Relaxed surfaces of Ti2AsTe2 (R-3m)

Miller indices refer to the conventional cell with roughly a = 3.7 Å, c = 29.2 Å. A slab's termination, or an adsorbate's site, needn't be the most stable one. Unless it was free, the lattice is the bulk crystal's, which may come from another functional.

A (0001) slab (2 As, 4 Te and 4 Ti atoms), relaxed in r2SCAN+rVV10:
10
Lattice="3.7134 0 0 -1.8567 3.2159 0 0 0 30.6814" pbc="T T F"
Te 0 0 7.316
Ti 1.857 1.072 9.081
As 0 2.144 10.492
Ti 0 0 11.908
Te 1.857 1.072 13.663
Te 0 2.144 17.019
Ti 0 0 18.774
As 1.857 1.072 20.19
Ti 0 2.144 21.6
Te 0 0 23.365
